Relaxed point defects in Mg4V2O9 (P-3c1)

Each is one defect in a periodic cell, named by the atoms that it adds and removes. Nearby atoms may have rearranged, and its site needn't be the most stable one. Unless it was free, the lattice is the bulk crystal's, which may come from another functional.

V in place of one O atom (Mg32O71V17, charge +2, atomic moments summing to 0.8 μB), loosely relaxed in r2SCAN:
120
Lattice="10.0533 0 0 5.0266 8.7064 0 0 0 13.5818" pbc="T T T"
Mg 4.996 2.904 0.34
Mg 7.645 7.225 0.283
Mg 12.532 7.21 0.255
Mg 10.045 3.077 0.381
O 8.466 0.153 1.039
O 0.828 1.374 0.999
O 5.716 7.23 1.107
O 3.407 0.157 1.203
O 5.893 1.333 1.232
O 3.163 2.918 1.188
O 8.196 2.89 1.186
O 5.945 4.479 1.189
O 10.996 4.573 1.179
O 8.48 5.636 1.156
O 3.445 5.674 1.182
O 10.718 7.278 1.153
V 7.546 4.366 1.983
V 12.574 4.392 1.992
V 10.025 8.662 1.992
V 10.016 0.005 2.282
Mg 2.559 1.495 2.61
Mg 7.466 1.491 2.616
Mg 5.03 5.77 2.594
Mg 10.051 5.806 2.598
O 1.443 0.041 3.405
O 6.453 0.002 3.401
O 4.319 1.247 3.444
O 9.279 1.268 3.407
O 11.83 3.121 3.397
O 6.809 3.155 3.421
O 3.921 4.353 3.402
O 8.95 4.366 3.379
O 6.826 5.624 3.382
O 11.845 5.588 3.392
O 4.306 7.438 3.437
O 9.343 7.483 3.37
Mg 5.016 2.926 4.212
Mg 10.035 2.944 4.192
Mg 12.523 7.242 4.2
Mg 7.569 7.265 4.19
V 5.031 0.063 4.837
V 12.556 4.347 4.834
V 7.513 4.369 4.829
V 10.045 0.005 4.942
O 5.711 1.477 5.649
O 10.737 1.454 5.624
O 3.42 3.054 5.632
O 8.449 3.074 5.606
O 5.935 4.238 5.631
O 10.96 4.222 5.616
O 8.202 5.827 5.606
O 13.224 5.807 5.604
O 5.921 7.399 5.644
O 10.961 7.417 5.605
O 8.462 8.582 5.609
O 13.479 8.602 5.637
Mg 2.54 1.462 6.535
Mg 7.537 1.51 6.537
Mg 4.986 5.785 6.526
Mg 10.041 5.827 6.469
Mg 12.52 7.273 7.049
Mg 5.028 2.916 7.102
Mg 10.052 2.931 7.057
Mg 7.55 7.263 7.068
O 1.629 0.173 7.937
O 9.1 1.377 7.912
O 9.138 4.507 7.942
O 11.649 5.682 7.934
O 4.296 7.219 7.927
O 6.598 0.156 7.964
O 4.111 1.331 7.987
O 1.825 2.927 7.981
O 6.854 2.941 7.992
O 4.102 4.488 7.982
O 6.631 5.67 7.978
O 9.369 7.27 7.952
V 15.057 8.695 8.581
V 12.536 4.388 8.746
V 7.58 4.39 8.759
V 10.043 8.704 8.755
Mg 10.055 5.841 9.347
Mg 2.524 1.469 9.389
Mg 7.495 1.491 9.352
Mg 5.03 5.731 9.37
O 11.172 4.438 10.148
O 3.581 0.01 10.204
O 5.727 1.235 10.207
O 10.721 1.326 10.247
O 3.209 3.126 10.216
O 8.263 3.079 10.215
O 6.132 4.332 10.237
O 8.29 5.538 10.176
O 3.257 5.598 10.204
O 5.863 7.338 10.186
O 10.741 7.485 10.168
O 13.55 8.688 10.167
Mg 10.083 3.078 10.925
Mg 5.01 2.89 10.994
Mg 7.647 7.193 11.016
Mg 12.492 7.209 11
V 5.015 8.612 11.089
V 5.027 0.033 11.602
V 2.555 4.345 11.607
V 7.496 4.287 11.615
O 4.36 1.453 12.432
O 6.611 3.007 12.449
O 11.617 3.065 12.381
O 9.141 4.122 12.421
O 4.111 4.191 12.436
O 6.913 5.766 12.416
O 11.896 5.8 12.4
O 9.159 7.387 12.406
O 14.224 7.392 12.449
O 11.648 8.563 12.398
O 6.643 8.597 12.478
Mg 10.057 5.79 13.25
Mg 2.552 1.53 13.301
Mg 5.066 5.724 13.309
Mg 7.359 1.428 13.43
V 5.136 8.657 13.546

V in place of one O atom (Mg32O71V17, charge +4, atomic moments summing to 0.9 μB), loosely relaxed in r2SCAN:
120
Lattice="10.0533 0 0 5.0266 8.7064 0 0 0 13.5818" pbc="T T T"
Mg 12.491 7.193 0.228
V 5.109 8.527 0.156
Mg 7.732 7.224 0.258
Mg 4.951 2.917 0.391
Mg 10.025 3.108 0.433
O 8.483 0.164 0.972
O 10.803 1.354 1.001
O 8.492 5.614 1.129
O 5.826 7.218 1.09
O 10.701 7.303 1.14
O 3.381 0.179 1.204
O 3.119 2.932 1.197
O 8.177 2.872 1.209
O 5.942 4.488 1.194
O 11.002 4.612 1.151
O 3.473 5.694 1.165
O 5.864 1.358 1.278
V 7.555 4.383 1.987
V 12.562 4.442 1.988
V 9.998 8.655 2.004
V 10.019 0.034 2.398
Mg 2.582 1.543 2.626
Mg 5.027 5.734 2.606
Mg 10.044 5.819 2.58
Mg 7.425 1.525 2.664
O 6.44 0.01 3.416
O 1.441 0.095 3.426
O 11.811 3.143 3.404
O 6.791 3.186 3.443
O 3.907 4.351 3.406
O 8.939 4.382 3.36
O 6.822 5.645 3.373
O 11.843 5.603 3.362
O 14.314 7.443 3.375
O 9.329 7.491 3.355
O 4.311 1.253 3.472
O 9.256 1.28 3.48
Mg 5.005 2.936 4.231
Mg 10.025 2.996 4.198
Mg 12.491 7.243 4.209
Mg 7.567 7.273 4.196
V 5.018 0.083 4.848
V 12.561 4.347 4.831
V 7.491 4.371 4.836
V 10.027 0.068 4.997
O 3.411 3.072 5.643
O 8.447 3.084 5.605
O 5.928 4.239 5.644
O 10.955 4.247 5.602
O 8.185 5.837 5.595
O 13.218 5.831 5.592
O 5.889 7.417 5.617
O 10.952 7.432 5.607
O 8.443 8.58 5.62
O 5.683 1.489 5.67
O 10.742 1.475 5.676
O 13.469 8.63 5.658
Mg 10.027 5.843 6.438
Mg 2.566 1.472 6.549
Mg 7.492 1.541 6.531
Mg 4.975 5.786 6.5
Mg 10.08 2.997 7.029
Mg 5.025 2.916 7.134
Mg 7.542 7.244 7.052
Mg 12.501 7.273 7.053
O 1.566 0.15 7.942
O 9.112 1.403 7.875
O 9.135 4.503 7.926
O 11.651 5.673 7.923
O 4.327 7.311 7.936
O 9.359 7.261 7.94
O 6.61 0.156 7.986
O 4.104 1.315 8.001
O 1.829 2.911 7.981
O 6.865 2.912 8.004
O 4.098 4.504 7.958
O 6.628 5.652 7.962
V 9.986 0.106 8.561
V 7.579 4.378 8.744
V 12.536 4.381 8.737
V 10.038 8.669 8.752
Mg 5.027 5.665 9.334
Mg 10.083 5.817 9.318
Mg 2.546 1.469 9.403
Mg 7.481 1.45 9.396
O 11.183 4.419 10.134
O 10.741 7.479 10.148
O 13.694 8.641 10.122
O 3.586 0 10.206
O 5.717 1.234 10.237
O 10.733 1.211 10.162
O 8.273 3.017 10.238
O 3.223 3.134 10.207
O 6.157 4.312 10.224
O 8.343 5.463 10.157
O 3.269 5.601 10.192
O 5.97 7.217 10.15
Mg 10.115 3.015 10.873
Mg 5.009 2.906 11.007
Mg 7.793 7.106 10.975
Mg 12.507 7.229 10.959
V 5.209 8.379 11.087
V 5.04 0.076 11.603
V 7.522 4.24 11.609
V 2.547 4.339 11.597
O 11.601 3.055 12.357
O 9.15 4.061 12.42
O 4.099 4.181 12.435
O 6.951 5.77 12.38
O 11.907 5.812 12.371
O 9.176 7.39 12.399
O 11.673 8.587 12.379
O 1.493 0.003 12.488
O 4.351 1.448 12.458
O 6.587 3.024 12.465
O 14.232 7.447 12.476
Mg 10.066 5.765 13.191
Mg 2.521 1.557 13.318
Mg 5.116 5.658 13.282
Mg 7.253 1.452 13.477

V in place of one O atom (Mg32O71V17, charge +6, atomic moments summing to 0.9 μB), loosely relaxed in r2SCAN:
120
Lattice="10.0533 0 0 5.0266 8.7064 0 0 0 13.5818" pbc="T T T"
Mg 4.997 2.932 0.161
Mg 10.112 2.95 0.175
Mg 12.546 7.21 0.187
O 8.395 0.131 1.096
O 5.924 1.324 1.104
O 8.235 2.84 1.091
O 3.196 2.923 1.074
O 10.972 4.523 1.143
O 3.488 5.715 1.139
O 5.979 4.512 1.194
O 10.697 7.264 1.206
O 0.916 1.307 1.26
O 8.329 5.804 1.279
O 5.987 7.375 1.419
O 8.349 8.631 1.398
V 5.138 0.057 1.934
V 9.9 0.084 1.882
V 7.514 4.124 1.93
V 2.545 4.386 1.909
Mg 2.641 1.606 2.452
V 7.677 7.018 2.494
Mg 7.534 1.407 2.632
Mg 10.142 5.701 2.595
Mg 4.962 5.83 2.591
O 9.442 1.226 3.321
O 1.831 3.131 3.327
O 6.783 3.145 3.302
O 3.947 4.347 3.324
O 8.864 4.323 3.325
O 11.901 5.592 3.343
O 11.429 8.635 3.328
O 4.357 1.182 3.352
O 4.416 7.619 3.371
O 6.744 5.96 3.534
O 9.089 7.301 3.488
Mg 10.136 2.923 4.148
Mg 4.978 2.936 4.181
Mg 12.533 7.202 4.202
V 2.527 4.355 4.82
V 9.832 0.03 4.922
V 5.065 0.11 4.884
V 7.618 4.19 4.886
Mg 7.591 7.128 5.191
O 10.746 1.418 5.497
O 5.991 4.218 5.548
O 3.489 0.051 5.577
O 5.771 1.499 5.599
O 8.458 2.864 5.57
O 3.447 3.054 5.581
O 10.983 4.2 5.564
O 13.251 5.817 5.573
O 10.919 7.416 5.559
O 5.742 7.467 5.579
O 13.325 8.615 5.636
O 8.395 5.494 5.652
Mg 2.494 1.462 6.551
Mg 5.031 5.811 6.556
Mg 10.113 5.797 6.594
Mg 7.495 1.456 6.677
Mg 10.068 2.883 7.074
Mg 5.01 2.953 7.092
Mg 12.537 7.236 7.133
O 1.556 0.186 7.923
O 4.13 1.349 7.923
O 1.837 2.906 7.916
O 4.098 4.52 7.943
O 6.62 5.636 7.912
O 4.317 7.275 7.938
O 9.417 7.271 7.93
O 6.629 0.132 7.988
O 9.124 1.332 7.961
O 6.833 2.906 7.976
O 9.15 4.438 7.959
O 11.646 5.662 7.959
Mg 7.536 7.265 8.613
V 5.006 0.052 8.708
V 2.512 4.328 8.723
V 7.57 4.344 8.716
V 15.054 8.704 8.71
Mg 2.476 1.482 9.394
Mg 7.535 1.463 9.434
Mg 5.009 5.787 9.394
Mg 10.088 5.827 9.404
O 8.2 5.729 10.027
O 5.869 7.466 10.021
O 8.536 8.612 10.012
O 3.204 3.132 10.134
O 5.695 1.22 10.175
O 10.731 1.257 10.191
O 8.239 3.174 10.192
O 6.12 4.361 10.208
O 11.157 4.38 10.156
O 3.23 5.59 10.186
O 10.771 7.496 10.222
O 13.688 8.704 10.193
Mg 4.978 2.895 10.926
Mg 10.05 2.974 10.939
Mg 12.605 7.253 10.949
Mg 7.535 7.274 11.086
V 12.557 4.41 11.547
V 10.036 0.109 11.562
V 7.46 4.341 11.573
V 10.137 8.669 11.562
O 4.358 1.415 12.354
O 9.381 1.489 12.423
O 6.603 3.062 12.417
O 11.602 3.104 12.354
O 4.086 4.181 12.361
O 9.079 4.277 12.377
O 6.832 5.834 12.394
O 11.907 5.839 12.39
O 9.136 7.412 12.392
O 14.233 7.436 12.384
O 6.632 8.646 12.36
O 11.666 8.561 12.417
Mg 2.526 1.565 13.07
Mg 7.531 1.463 13.182
Mg 4.978 5.765 13.153
Mg 10.068 5.818 13.19
Mg 7.503 7.349 13.569

V in place of one Mg atom (Mg31O72V17, charge +3), loosely relaxed in r2SCAN:
120
Lattice="10.0533 0 0 5.0266 8.7064 0 0 0 13.5818" pbc="T T T"
Mg 4.991 2.867 0.207
Mg 10.052 2.901 0.247
Mg 7.586 7.24 0.208
Mg 12.556 7.302 0.208
O 5.9 4.48 1.144
O 3.443 5.706 1.144
O 5.734 7.222 1.144
O 3.429 0.126 1.169
O 8.494 0.135 1.232
O 0.911 1.29 1.177
O 5.935 1.318 1.169
O 3.176 2.934 1.23
O 8.201 2.917 1.179
O 10.992 4.496 1.179
O 8.435 5.634 1.231
O 10.743 7.258 1.17
V 7.443 4.337 1.894
V 12.599 4.441 1.893
V 5.088 8.632 1.893
V 10.053 8.705 1.951
Mg 2.522 1.411 2.561
Mg 7.503 1.461 2.563
Mg 5.025 5.804 2.641
Mg 10.08 5.829 2.562
O 1.359 0.001 3.393
O 6.448 0.028 3.393
O 4.29 1.217 3.393
O 11.63 2.969 3.45
O 6.865 3.173 3.395
O 3.879 4.301 3.398
O 11.883 5.529 3.395
O 6.896 5.56 3.398
O 9.367 7.46 3.393
O 14.351 7.545 3.399
O 9.323 1.498 3.455
O 9.205 4.231 3.451
Mg 5.019 2.851 4.181
V 10.055 2.902 4.177
Mg 7.586 7.272 4.181
Mg 12.525 7.286 4.181
V 5.025 -0.001 4.835
V 2.561 4.414 4.864
V 7.462 4.362 4.866
V 5.053 8.632 4.864
O 5.704 1.46 5.607
O 10.71 1.492 5.576
O 8.498 3.034 5.579
O 3.404 3.054 5.591
O 5.935 4.231 5.646
O 10.944 4.174 5.577
O 8.217 5.774 5.591
O 13.264 5.801 5.646
O 5.933 7.376 5.644
O 10.977 7.386 5.605
O 8.449 8.563 5.607
O 13.51 8.58 5.595
Mg 2.511 1.449 6.549
Mg 10.053 5.802 6.549
Mg 7.538 1.45 6.55
Mg 5.026 5.803 6.652
Mg 5.023 2.87 7.135
Mg 7.566 7.267 7.136
Mg 12.539 7.272 7.136
Mg 10.051 2.899 7.166
O 1.573 0.141 7.947
O 6.873 2.915 7.949
O 11.654 5.645 7.946
O 6.612 0.155 7.961
O 4.095 1.295 7.959
O 9.13 1.301 7.958
O 1.844 2.9 7.958
O 4.115 4.475 7.971
O 9.128 4.498 7.958
O 6.631 5.678 7.971
O 9.394 7.249 7.96
O 4.331 7.253 7.971
V 2.517 4.347 8.769
V 7.54 4.357 8.769
V 10.05 8.705 8.767
V 15.071 8.701 8.77
Mg 2.509 1.445 9.404
Mg 7.536 1.452 9.404
Mg 5.025 5.802 9.431
Mg 10.057 5.803 9.404
O 8.632 0.005 10.186
O 5.732 1.231 10.182
O 10.759 1.232 10.186
O 3.217 3.116 10.185
O 8.254 3.121 10.185
O 11.145 4.348 10.186
O 6.122 4.351 10.182
O 8.255 5.578 10.185
O 13.272 5.58 10.181
O 5.737 7.477 10.18
O 10.768 7.475 10.182
O 8.632 8.701 10.18
Mg 5.023 2.903 10.957
Mg 10.052 2.902 10.972
Mg 7.54 7.251 10.956
Mg 12.57 7.256 10.957
V 10.052 0.011 11.603
V 7.549 4.349 11.603
V 12.557 4.347 11.602
V 10.054 8.705 11.599
O 4.336 1.44 12.402
O 9.377 1.448 12.422
O 11.649 3.043 12.421
O 6.616 3.053 12.403
O 4.099 4.202 12.403
O 9.132 4.212 12.42
O 6.875 5.8 12.405
O 11.903 5.802 12.404
O 9.15 7.387 12.402
O 14.159 7.406 12.404
O 6.615 8.554 12.403
O 11.647 8.582 12.403
Mg 2.501 1.43 13.246
Mg 7.528 1.471 13.248
Mg 5.026 5.803 13.191
Mg 10.076 5.802 13.247

V in place of one Mg atom (Mg31O72V17, charge +2, atomic moments summing to 0.9 μB), loosely relaxed in r2SCAN:
120
Lattice="10.0533 0 0 5.0266 8.7064 0 0 0 13.5818" pbc="T T T"
Mg 4.995 2.875 0.229
Mg 7.579 7.24 0.226
Mg 12.56 7.294 0.226
Mg 10.053 2.901 0.258
O 3.44 5.696 1.146
O 5.729 7.233 1.149
O 3.43 0.13 1.171
O 8.49 0.133 1.221
O 0.917 1.296 1.165
O 5.938 1.314 1.171
O 3.176 2.932 1.222
O 8.203 2.906 1.165
O 5.911 4.48 1.152
O 10.983 4.498 1.169
O 8.437 5.636 1.219
O 10.738 7.256 1.172
V 7.468 4.323 1.911
V 12.582 4.433 1.912
V 5.087 8.656 1.911
V 10.053 8.703 1.955
Mg 2.515 1.434 2.578
Mg 7.529 1.453 2.581
Mg 5.026 5.802 2.631
Mg 10.059 5.808 2.581
O 6.448 0.02 3.393
O 4.294 1.22 3.393
O 9.344 1.43 3.448
O 6.844 3.155 3.384
O 9.124 4.243 3.441
O 3.886 4.312 3.397
O 6.883 5.564 3.398
O 11.875 5.55 3.379
O 9.359 7.461 3.394
O 14.354 7.531 3.399
O 6.405 8.701 3.378
O 11.678 3.015 3.452
Mg 5.018 2.861 4.185
V 10.063 2.904 4.22
Mg 7.573 7.27 4.183
Mg 12.531 7.275 4.184
V 7.488 4.369 4.846
V 5.028 8.651 4.847
V 10.052 8.705 4.829
V 2.556 4.389 4.852
O 5.706 1.453 5.609
O 10.737 1.479 5.572
O 3.422 3.042 5.612
O 8.483 3.017 5.577
O 5.944 4.232 5.634
O 10.936 4.211 5.572
O 8.215 5.79 5.607
O 13.268 5.798 5.635
O 5.929 7.385 5.632
O 10.971 7.386 5.608
O 8.453 8.566 5.61
O 13.489 8.573 5.609
Mg 7.537 1.448 6.539
Mg 2.515 1.451 6.536
Mg 10.049 5.806 6.538
Mg 5.028 5.804 6.615
Mg 5.018 2.88 7.105
Mg 10.053 2.902 7.131
Mg 7.558 7.262 7.106
Mg 12.55 7.267 7.105
O 1.58 0.139 7.951
O 6.615 0.145 7.965
O 4.103 1.301 7.965
O 9.135 1.307 7.959
O 1.839 2.903 7.96
O 6.867 2.911 7.952
O 4.113 4.48 7.97
O 9.128 4.493 7.959
O 6.628 5.675 7.969
O 11.654 5.653 7.951
O 4.337 7.254 7.969
O 9.385 7.253 7.965
V 2.516 4.351 8.762
V 7.537 4.356 8.763
V 10.051 8.704 8.764
V 15.075 8.703 8.763
Mg 2.511 1.447 9.402
Mg 7.537 1.451 9.402
Mg 5.025 5.803 9.423
Mg 10.055 5.803 9.402
O 8.633 0.004 10.184
O 5.734 1.23 10.186
O 10.762 1.231 10.186
O 3.22 3.118 10.185
O 8.253 3.119 10.185
O 6.121 4.351 10.182
O 11.145 4.351 10.186
O 8.253 5.58 10.184
O 13.273 5.582 10.181
O 5.738 7.476 10.181
O 10.766 7.474 10.186
O 8.633 8.703 10.185
Mg 5.023 2.902 10.961
Mg 10.053 2.901 10.972
Mg 7.54 7.251 10.961
Mg 12.57 7.256 10.961
V 5.027 -0.001 11.606
V 10.054 0.009 11.606
V 7.548 4.348 11.606
V 12.559 4.348 11.605
O 4.338 1.442 12.406
O 9.376 1.448 12.416
O 6.619 3.049 12.403
O 11.65 3.043 12.416
O 4.102 4.206 12.403
O 9.133 4.213 12.415
O 6.871 5.8 12.404
O 11.899 5.802 12.403
O 9.149 7.387 12.406
O 14.162 7.402 12.403
O 6.617 8.559 12.402
O 11.648 8.58 12.405
Mg 5.027 5.802 13.225
Mg 2.503 1.437 13.269
Mg 7.532 1.466 13.269
Mg 10.071 5.801 13.269

One Mg vacancy (Mg71O162V36, charge -2), relaxed in r2SCAN:
269
Lattice="-15.0799 0 0 -7.54 -13.0596 0 -7.54 4.3532 13.5818" pbc="T T T"
Mg -17.625 -10.162 0.261
Mg -12.534 -10.151 0.266
Mg -15.08 -5.804 0.256
Mg -10.033 -5.828 0.261
Mg -5.037 -5.836 0.265
Mg -7.539 -1.451 0.262
Mg -12.588 -1.426 0.265
Mg -2.502 -1.421 0.26
O -21.66 -11.858 1.19
O -11.67 -11.757 1.177
O -16.679 -11.742 1.169
O -19.432 -10.17 1.163
O -14.386 -10.152 1.166
O -9.492 -10.138 1.19
O -16.666 -8.587 1.163
O -11.667 -8.546 1.177
O -6.547 -8.476 1.19
O -19.161 -7.389 1.176
O -14.175 -7.387 1.166
O -9.122 -7.39 1.164
O -16.903 -5.796 1.166
O -11.877 -5.786 1.163
O -6.86 -5.781 1.177
O -14.161 -4.229 1.166
O -9.137 -4.22 1.168
O -4.113 -4.231 1.166
O -16.697 -3.039 1.163
O -11.661 -3.029 1.166
O -6.628 -3.034 1.173
O -14.412 -1.477 1.176
O -9.366 -1.448 1.172
O -4.342 -1.45 1.168
O -11.629 0.126 1.177
O -6.625 0.13 1.173
O -1.605 0.148 1.163
V -20.132 -8.712 1.948
V -10.036 -8.726 1.949
V -15.072 0.025 1.948
V -15.078 -8.708 1.955
V -17.596 -4.354 1.955
V -7.541 -4.354 1.96
V -12.566 -4.349 1.955
V -10.053 0.002 1.959
V -5.025 -0.001 1.96
Mg -20.103 -11.609 2.61
Mg -15.08 -11.61 2.602
Mg -10.055 -11.612 2.61
Mg -17.606 -7.262 2.598
Mg -12.554 -7.262 2.598
Mg -7.542 -7.252 2.61
Mg -15.08 -2.887 2.598
Mg -10.052 -2.901 2.602
Mg -5.028 -2.901 2.602
O -23.332 -11.834 3.389
O -18.3 -11.83 3.396
O -13.282 -11.827 3.396
O -20.811 -9.936 3.389
O -15.793 -9.941 3.386
O -10.77 -9.943 3.417
O -18.673 -8.697 3.425
O -13.659 -8.706 3.387
O -8.636 -8.701 3.39
O -20.819 -7.467 3.417
O -15.796 -7.474 3.382
O -10.778 -7.47 3.425
O -18.303 -5.583 3.387
O -13.275 -5.589 3.382
O -8.251 -5.58 3.396
O -11.14 -4.354 3.386
O -16.168 -4.348 3.382
O -6.115 -4.349 3.396
O -18.306 -3.117 3.386
O -13.277 -3.122 3.387
O -8.254 -3.116 3.395
O -15.788 -1.245 3.425
O -10.762 -1.235 3.396
O -5.74 -1.237 3.395
O -13.65 -0.003 3.417
O -8.625 0 3.396
O -3.608 -0.002 3.396
Mg -22.619 -10.157 4.157
Mg -17.594 -10.157 4.181
Mg -12.57 -10.155 4.181
Mg -20.103 -5.802 4.181
Mg -15.079 -5.803 4.163
Mg -10.053 -5.806 4.181
Mg -17.592 -1.45 4.181
Mg -12.566 -1.455 4.182
Mg -7.54 -1.451 4.179
V -20.091 -8.698 4.809
V -15.081 -8.705 4.81
V -10.068 -8.697 4.809
V -17.591 -4.352 4.81
V -12.566 -4.355 4.81
V -7.54 -4.351 4.817
V -15.08 -0.018 4.809
V -10.051 -0.001 4.817
V -5.028 0 4.817
O -24.222 -10.013 5.609
O -19.189 -10.023 5.619
O -14.169 -10.02 5.602
O -21.693 -8.842 5.609
O -16.67 -8.839 5.609
O -11.654 -8.845 5.628
O -19.426 -7.25 5.628
O -14.397 -7.258 5.598
O -9.372 -7.254 5.62
O -21.71 -5.662 5.616
O -16.68 -5.668 5.598
O -11.656 -5.664 5.609
O -19.186 -4.485 5.603
O -14.161 -4.486 5.598
O -9.132 -4.483 5.613
O -16.912 -2.91 5.61
O -11.884 -2.908 5.602
O -6.856 -2.904 5.614
O -19.198 -1.314 5.612
O -14.158 -1.316 5.628
O -9.139 -1.317 5.614
O -16.679 -0.136 5.62
O -11.641 -0.133 5.616
O -6.623 -0.132 5.614
O -14.404 1.443 5.609
O -9.368 1.444 5.612
O -4.348 1.442 5.616
Mg -22.62 -7.263 6.51
Mg -17.596 -7.252 6.513
Mg -12.568 -7.259 6.513
Mg -20.102 -2.905 6.515
Mg -15.075 -2.901 6.514
Mg -10.058 -2.904 6.515
Mg -17.587 1.455 6.51
Mg -12.573 1.454 6.51
Mg -7.539 1.457 6.515
Mg -22.62 -10.158 7.035
Mg -15.08 -5.804 7.046
Mg -17.591 -10.155 7.056
Mg -12.565 -10.152 7.056
Mg -20.103 -5.808 7.056
Mg -10.055 -5.804 7.056
Mg -17.592 -1.453 7.056
Mg -12.571 -1.452 7.056
Mg -7.539 -1.451 7.051
O -15.75 -10.16 7.938
O -13.483 -8.571 7.945
O -15.996 -7.394 7.931
O -18.274 -5.803 7.945
O -13.245 -5.803 7.931
O -15.998 -4.216 7.931
O -10.972 -4.207 7.938
O -18.516 -3.045 7.938
O -13.481 -3.037 7.945
O -25.813 -10.156 7.964
O -20.792 -10.155 7.963
O -23.536 -8.576 7.963
O -18.522 -8.577 7.961
O -21.022 -7.393 7.963
O -10.957 -7.398 7.961
O -23.302 -5.8 7.961
O -21.031 -4.223 7.953
O -8.449 -3.037 7.959
O -20.79 -1.446 7.958
O -15.76 -1.437 7.961
O -10.734 -1.441 7.954
O -18.512 0.133 7.961
O -13.485 0.136 7.963
O -8.458 0.131 7.958
O -15.992 1.318 7.963
O -10.965 1.315 7.961
O -5.934 1.311 7.954
V -15.084 -8.696 8.744
V -17.582 -4.354 8.744
V -12.573 -4.362 8.744
V -25.128 -8.712 8.759
V -20.113 -8.708 8.759
V -22.62 -4.353 8.752
V -20.106 0 8.752
V -15.078 0.007 8.759
V -10.053 0.001 8.752
Mg -22.621 -7.258 9.397
Mg -17.587 -7.257 9.388
Mg -12.567 -7.249 9.388
Mg -20.101 -2.905 9.384
Mg -15.084 -2.906 9.388
Mg -10.057 -2.905 9.384
Mg -17.59 1.452 9.397
Mg -12.569 1.454 9.397
Mg -7.54 1.457 9.384
O -16.507 -8.744 10.121
O -14.375 -7.472 10.146
O -16.876 -5.581 10.147
O -11.819 -5.57 10.121
O -13.987 -4.36 10.146
O -16.912 -3.098 10.121
O -26.554 -8.701 10.181
O -21.529 -8.705 10.182
O -24.419 -7.471 10.189
O -19.391 -7.477 10.181
O -21.907 -5.587 10.179
O -19.033 -4.366 10.156
O -24.039 -4.35 10.176
O -21.904 -3.119 10.177
O -11.857 -3.099 10.156
O -19.399 -1.231 10.175
O -14.373 -1.234 10.181
O -9.342 -1.236 10.176
O -21.532 0.003 10.176
O -16.506 0 10.189
O -11.477 0.001 10.179
O -19.394 1.234 10.179
O -14.368 1.232 10.182
O -9.34 1.228 10.175
O -16.881 3.121 10.182
O -11.852 3.118 10.189
O -6.808 3.112 10.156
Mg -25.133 -5.797 10.965
Mg -20.106 -5.81 10.971
Mg -15.079 -5.804 11.05
Mg -22.619 -1.451 10.963
Mg -17.598 -1.455 10.965
Mg -12.572 -1.448 10.97
Mg -20.101 2.906 10.97
Mg -15.079 2.902 10.971
Mg -10.046 2.9 10.965
V -25.149 -8.692 11.622
V -20.085 -8.7 11.622
V -15.067 -8.735 11.589
V -22.621 -4.353 11.608
V -17.624 -4.349 11.589
V -12.547 -4.328 11.589
V -20.105 0 11.608
V -15.084 -0.021 11.622
V -10.054 0.002 11.608
O -15.785 -7.338 12.275
O -13.398 -5.649 12.274
O -16.054 -4.426 12.275
O -28.55 -8.842 12.396
O -23.546 -8.834 12.405
O -18.501 -8.811 12.408
O -25.845 -7.264 12.408
O -20.792 -7.26 12.403
O -23.531 -5.669 12.397
O -18.515 -5.679 12.396
O -26.025 -4.474 12.383
O -21.032 -4.484 12.4
O -23.302 -2.905 12.399
O -18.298 -2.889 12.383
O -13.254 -2.891 12.396
O -21.018 -1.315 12.399
O -15.972 -1.337 12.408
O -10.96 -1.309 12.399
O -23.538 -0.132 12.399
O -18.511 -0.131 12.397
O -13.483 -0.129 12.402
O -20.787 1.441 12.4
O -15.762 1.438 12.405
O -10.737 1.448 12.397
O -18.502 3.036 12.402
O -13.47 3.043 12.405
O -8.455 3.01 12.382
Mg -22.617 -7.252 13.311
Mg -27.774 -7.176 13.325
Mg -17.461 -7.184 13.325
Mg -15.085 -3.052 13.325
Mg -25.139 -2.906 13.314
Mg -20.1 -2.905 13.314
Mg -12.564 1.447 13.311
Mg -22.62 1.458 13.314
Mg -17.596 1.451 13.31
